Relaxed surfaces of Ni25Si9 (P-3)

Miller indices refer to the conventional cell with roughly a = 6.6 Å, c = 9.5 Å. A slab's termination, or an adsorbate's site, needn't be the most stable one. Unless it was free, the lattice is the bulk crystal's, which may come from another functional.

A (20-21) slab (100 Ni and 36 Si atoms), relaxed in r2SCAN with the first 55 atoms held:
136
Lattice="6.6211 0 0 3.3106 19.8993 0 0 0 26.0702" pbc="T T F"
Si 5.514 5.864 10.844
Ni 4.594 11.844 10.906
Ni 5.8 18.234 10.896
Si 7.761 19.323 10.922
Si 6.621 12.81 10.984
Ni 2.473 13.281 11.069
Ni 5.605 8.193 11.198
Ni 1.749 0.651 11.287
Ni 3.311 7.471 11.374
Ni 4.872 14.292 11.461
Ni 7.637 6.749 11.55
Ni 4.148 1.662 11.679
Si 6.621 2.133 11.764
Ni 2.027 3.099 11.842
Si 8.791 15.518 11.826
Si 7.728 9.078 11.904
Ni 4.131 16.608 11.852
Ni 6.621 16.14 11.987
Ni 3.311 9.801 12.075
Ni 7.81 11.426 12.295
Ni 6.621 4.516 12.481
Ni 5.721 10.198 12.624
Ni 8.458 17.726 12.582
Ni 4.159 3.965 12.714
Si 2.248 5.295 12.735
Si 3.311 12.033 12.747
Ni 5.772 0.202 12.78
Si 4.374 18.771 12.758
Ni 4.784 6.34 12.912
Ni 7.521 13.868 12.869
Ni 6.621 19.55 13.013
Ni 5.432 12.64 13.198
Ni 3.311 14.265 13.418
Ni 6.621 7.926 13.507
Ni 2.49 7.458 13.642
Si 5.514 14.988 13.589
Ni 1.284 1.068 13.651
Si 3.311 2.034 13.73
Si 4.451 8.548 13.667
Ni 5.783 2.505 13.815
Ni 5.605 17.317 13.943
Ni 1.749 9.774 14.032
Ni 3.311 16.595 14.119
Ni 1.562 3.516 14.207
Ni 7.637 15.873 14.296
Ni 4.148 10.785 14.424
Si 6.621 11.256 14.509
Si 5.481 4.743 14.572
Ni 7.442 5.832 14.597
Ni 8.648 12.222 14.588
Si 7.728 18.202 14.65
Ni 3.311 5.364 14.732
Ni 3.311 18.924 14.82
Ni 4.5 0.65 15.041
Ni 6.621 13.64 15.226
Ni 3.212 6.492 7.226
Si 5.512 7.069 7.323
Ni 7.361 5.678 7.432
Ni 7.881 8.028 7.506
Ni 3.27 9.4 7.989
Si 6.716 3.69 8.243
Si 7.736 10.258 8.235
Ni 4.746 2.578 8.277
Ni 2.545 4.264 8.281
Ni 5.783 9.13 8.258
Ni 4.953 5.127 8.531
Ni 5.098 11.45 8.566
Ni 6.343 18.172 8.686
Ni 8.622 18.99 8.738
Ni 7.556 12.48 8.932
Si 3.328 12.943 9.013
Ni 3.971 17.453 9.064
Si 4.504 19.727 9.136
Si 2.159 6.421 9.18
Ni 4.192 7.446 9.221
Ni 5.415 13.788 9.176
Ni 3.354 0.643 9.339
Ni 6.621 7.028 9.326
Ni 1.241 2.23 9.455
Ni 1.847 8.623 9.848
Ni 3.333 15.223 9.77
Si 5.61 16.078 9.844
Ni 5.829 1.051 9.893
Si 3.311 2.904 9.934
Si 4.354 9.663 9.988
Ni 2.489 10.989 9.992
Ni 7.452 14.755 10.014
Ni 8.162 17.078 10.091
Ni 0.956 4.696 10.156
Ni 6.618 10.447 10.29
Ni 5.446 3.535 10.442
Ni 3.364 5.119 10.659
Ni 3.293 18.742 10.832
Ni 5.197 6.971 15.37
Ni 5.702 19.357 15.362
Si 6.626 1.245 15.545
Si 7.701 7.976 15.546
Ni 5.802 9.339 15.454
Ni 4.152 13.054 15.51
Si 8.899 14.437 15.544
Ni 4.099 3.13 15.621
Ni 3.343 8.784 15.73
Ni 4.727 15.414 15.655
Ni 2.067 1.936 16.028
Ni 6.545 3.503 16.153
Ni 6.646 16.944 16.172
Ni 7.909 10.237 16.344
Ni 9.054 16.58 16.309
Si 4.486 17.617 16.308
Si 2.087 4.307 16.373
Si 3.397 11.077 16.514
Ni 2.462 6.543 16.637
Ni 5.802 11.559 16.618
Ni 4.527 5.132 16.847
Ni 6.804 5.824 16.884
Ni 8.291 12.63 16.859
Ni 8.3 18.943 16.929
Si 3.238 0.512 17.248
Ni 5.207 1.595 17.212
Ni 4.083 19.807 17.2
Si 5.536 13.881 17.306
Si 4.333 7.458 17.476
Ni 6.496 8.149 17.474
Ni 7.562 14.854 17.612
Ni 3.397 14.702 17.664
Ni 2.249 8.648 17.887
Ni 4.538 9.731 17.89
Ni 5.39 16.082 18.022
Ni 5.906 18.421 18.014
Si 7.741 17.052 18.183
Si 6.734 10.235 18.341
Ni 4.178 12.361 18.277
Ni 3.423 17.615 18.258
Ni 2.241 10.956 18.577
Ni 6.746 12.502 18.703
Si 2.214 13.28 18.951

A (01-13) slab (100 Ni and 36 Si atoms), relaxed in r2SCAN with the first 51 atoms held:
136
Lattice="6.6211 0 0 -3.3106 19.6645 0 0 0 24.9347" pbc="T T F"
Ni -0.849 9.466 10.524
Ni 4.5 11.77 10.564
Ni 5.605 4.997 10.713
Ni 3.311 18.486 10.806
Si 4.451 7.485 10.89
Ni 4.131 2.803 10.962
Si 5.558 0.869 11.093
Ni 3.311 9.577 11.112
Ni 0.9 17.865 11.078
Si 3.311 13.898 11.199
Ni 2.473 15.981 11.27
Ni 0 2.835 11.449
Ni 3.311 5.016 11.456
Ni 0 7.197 11.463
Ni 0.838 13.715 11.642
Si 0 15.799 11.713
Ni 3.311 0.456 11.8
Si 1.063 9.163 11.819
Ni 2.411 11.832 11.834
Ni 2.49 7.229 11.949
Si 2.17 2.547 12.022
Ni 0 11.211 12.106
Ni 1.016 5.035 12.199
Ni -1.189 17.926 12.347
Ni 0.849 0.567 12.388
Ni -1.562 13.118 12.546
Ni -2.027 15.517 12.64
Ni -1.473 8.769 12.802
Si 4.418 10.891 12.776
Si 3.311 17.356 12.845
Si 5.514 4.157 12.914
Ni 4.784 6.279 12.888
Ni 4.872 1.93 13.144
Ni 2.027 19.196 13.05
Ni 2.462 14.482 13.302
Ni 1.189 16.786 13.343
Ni 2.294 10.013 13.491
Ni 3.311 3.837 13.584
Ni 0.821 7.819 13.74
Si 1.14 12.501 13.668
Ni 0.9 3.216 13.856
Si 2.248 5.885 13.871
Ni 0 14.593 13.89
Ni 2.473 1.333 14.048
Si 0 18.914 13.977
Ni 3.311 7.851 14.227
Ni 0 10.032 14.234
Ni 3.311 12.213 14.241
Ni -2.473 18.731 14.42
Si 0 1.15 14.491
Ni 0 5.472 14.578
Ni 5.377 3.009 7.126
Si 4.624 0.871 7.334
Ni 4.784 5.56 7.345
Si 3.231 7.207 7.34
Ni 1.23 15.791 7.43
Ni 1.809 18.326 7.372
Si 2.172 13.767 7.504
Ni 2.091 9.188 7.68
Ni 1.474 11.594 7.68
Ni 2.449 4.59 7.754
Ni 1.125 6.707 7.808
Ni 2.467 0.007 7.995
Si 1.079 2.516 8.034
Ni 0.111 0.365 8.057
Ni -0.036 13.498 8.075
Ni 4.213 12.949 8.28
Si -1.125 15.505 8.287
Ni -2.49 17.668 8.306
Si -0.001 8.843 8.379
Ni 3.272 2.23 8.498
Ni 0.066 4.546 8.48
Ni -0.883 10.946 8.451
Ni -0.059 17.452 8.642
Ni 4.248 8.71 8.754
Si 3.391 10.815 8.759
Si 4.36 4.12 9.012
Ni 3.32 15.144 8.976
Ni -0.835 6.851 9.111
Si 2.156 17.144 9.235
Ni 5.754 2.2 9.268
Ni 3.366 6.204 9.385
Ni 1.174 19.592 9.424
Ni 2.158 12.869 9.617
Ni 0.849 15.198 9.658
Ni 1.751 8.063 9.782
Ni 1.331 10.479 9.853
Ni 1.393 1.228 10.039
Ni 1.92 3.696 9.998
Si 1.172 5.852 10.038
Si -0.003 12.307 10.028
Si -1.084 18.819 10.129
Ni -1.284 14.18 10.282
Ni -1.751 16.57 10.362
Si -2.227 14.186 14.61
Ni -0.908 16.861 14.639
Ni -0.841 12.226 14.717
Si -1.133 7.582 14.832
Ni 3.295 16.21 14.91
Ni 4.36 10.043 14.957
Ni 5.388 3.268 15.066
Ni 4.163 5.581 15.129
Ni 4.527 0.85 15.319
Ni 1.746 18.148 15.282
Ni 1.935 13.854 15.538
Si 1.06 15.943 15.549
Si 2.129 9.218 15.621
Ni 1.419 11.389 15.614
Si 3.265 2.772 15.685
Ni 1.998 4.61 15.946
Ni 1.455 6.965 15.962
Ni -0.865 19.337 16.138
Ni 1.108 2.197 16.195
Ni -1.058 15.068 16.341
Ni -0.043 8.873 16.422
Ni 4.186 12.855 16.535
Si -2.193 17.427 16.546
Ni -3.295 19.597 16.576
Si -0.071 4.2 16.742
Ni 4.206 8.342 16.669
Si -1.096 10.917 16.734
Ni -0.871 6.392 16.813
Ni -0.013 12.934 16.94
Ni 5.508 2.047 17.143
Ni 4.287 4.237 17.142
Ni 3.253 10.627 17.145
Ni 3.353 15.051 17.08
Ni -0.008 17.229 17.091
Si 3.317 6.317 17.17
Si 1.183 19.273 17.323
Ni 2.361 17.209 17.356
Ni 3.207 1.483 17.485
Si 2.157 12.72 17.53
Ni 1.07 15.017 17.578
Ni 2.068 8.466 17.708
Ni 0.928 10.671 17.79

A (11-20) slab (100 Ni and 36 Si atoms), relaxed in r2SCAN with the first 50 atoms held:
136
Lattice="9.5277 0 0 0 11.4681 0 0 0 27.2222" pbc="T T F"
Ni 8.887 6.111 11.317
Si 1.691 1.886 11.441
Si 1.691 5.779 11.408
Si 1.691 9.538 11.364
Ni 4.052 5.477 11.49
Ni 4.052 9.76 11.584
Ni 8.887 1.798 11.774
Ni 6.556 9.586 11.862
Ni 2.971 7.616 12.049
Ni 0.641 3.936 12.138
Ni 5.475 7.443 12.327
Ni 5.475 0.257 12.422
Si 7.836 3.848 12.471
Si 7.836 7.664 12.548
Si 7.836 11.423 12.504
Ni 0.641 11.091 12.595
Ni 2.971 0.412 12.711
Ni 2.971 3.441 12.762
Ni 5.475 3.768 12.773
Ni 0.641 7.909 12.79
Ni 1.05 1.911 13.611
Si 4.528 1.911 13.611
Ni 7.017 1.911 13.611
Ni 0 5.734 13.611
Ni 2.433 5.734 13.611
Si 4.764 5.734 13.611
Ni 7.095 5.734 13.611
Ni 2.511 9.557 13.611
Si 5 9.557 13.611
Ni 8.477 9.557 13.611
Ni 8.887 3.559 14.432
Ni 4.052 7.7 14.449
Ni 6.556 8.028 14.46
Ni 6.556 11.056 14.511
Ni 8.887 0.377 14.627
Si 1.691 0.045 14.718
Si 1.691 3.804 14.674
Si 1.691 7.62 14.751
Ni 4.052 11.211 14.8
Ni 4.052 4.026 14.895
Ni 8.887 7.533 15.085
Ni 6.556 3.852 15.173
Ni 2.971 1.882 15.36
Ni 0.641 9.67 15.448
Ni 5.475 1.709 15.638
Ni 5.475 5.992 15.733
Si 7.836 5.689 15.814
Si 7.836 9.582 15.781
Si 7.836 1.93 15.859
Ni 0.641 5.357 15.905
Si 5.177 5.73 7.027
Ni 2.832 5.776 7
Ni 0.859 1.956 7.241
Ni 7.476 5.813 7.15
Ni 2.635 9.572 7.176
Si 4.954 9.592 7.229
Ni 0.441 5.771 7.263
Ni 6.516 7.944 7.829
Ni 8.879 3.745 7.853
Ni 4.129 7.633 7.893
Si 1.816 3.9 7.966
Si 1.69 7.633 7.976
Ni 6.422 11.224 8.002
Si 1.686 0.051 8.118
Ni 8.856 0.208 8.181
Ni 4.085 4.059 8.228
Ni 3.988 11.321 8.253
Ni 6.544 3.913 8.44
Ni 8.894 7.542 8.471
Ni 2.896 1.947 8.784
Ni 0.676 9.624 8.845
Ni 5.34 1.841 8.889
Si 7.688 1.949 8.935
Si 7.892 9.58 8.888
Ni 5.449 5.964 9.237
Si 7.843 5.711 9.286
Ni 2.907 6.134 9.387
Ni 0.536 2.326 9.534
Ni 0.622 5.109 9.509
Ni 3.005 9.146 9.476
Ni 5.55 9.496 9.504
Ni 0.214 0.05 10.323
Si 4.93 0.058 10.275
Ni 8.303 3.749 10.304
Ni 2.569 3.806 10.325
Si 5.02 3.818 10.273
Ni 1.073 7.623 10.258
Si 4.513 7.653 10.319
Ni 7.045 7.672 10.293
Ni 7.283 11.435 10.272
Ni 2.579 11.458 10.334
Ni 8.867 9.339 11.029
Ni 6.536 2.207 11.089
Ni 4.055 1.964 11.15
Ni 6.556 5.349 11.255
Ni 2.971 6.162 16.061
Ni 2.973 9.196 16.13
Ni 5.486 9.515 16.074
Ni 0.669 2.196 16.179
Ni 7.055 0.019 16.909
Ni 9.451 0.012 16.857
Ni 2.509 3.843 16.902
Ni 8.392 3.839 16.889
Si 4.984 3.91 16.937
Ni 1.043 7.63 16.898
Ni 7.059 7.639 16.865
Si 4.572 7.662 16.912
Si 4.693 11.441 16.935
Ni 2.343 0.011 16.952
Ni 3.97 1.979 17.668
Ni 6.473 2.332 17.724
Ni 8.964 9.307 17.703
Ni 6.594 5.454 17.948
Ni 8.927 6.014 18.03
Ni 4.08 5.527 18.206
Si 1.738 5.746 18.166
Si 1.77 9.531 18.158
Si 1.61 1.844 18.296
Ni 8.804 1.795 18.314
Ni 4.141 9.72 18.32
Ni 6.575 9.565 18.399
Ni 0.599 3.868 18.543
Ni 2.958 7.624 18.5
Ni 5.459 7.452 18.911
Ni 5.548 0.206 18.982
Si 7.839 3.846 19.081
Si 7.75 7.654 19.059
Ni 0.659 11.244 19.061
Ni 0.586 7.778 19.244
Si 7.825 11.409 19.17
Ni 3.102 0.343 19.261
Ni 3.006 3.499 19.259
Ni 5.45 3.887 19.286
Si 4.601 1.962 19.974
Ni 6.931 1.953 20.018
Ni 8.597 9.502 20.027
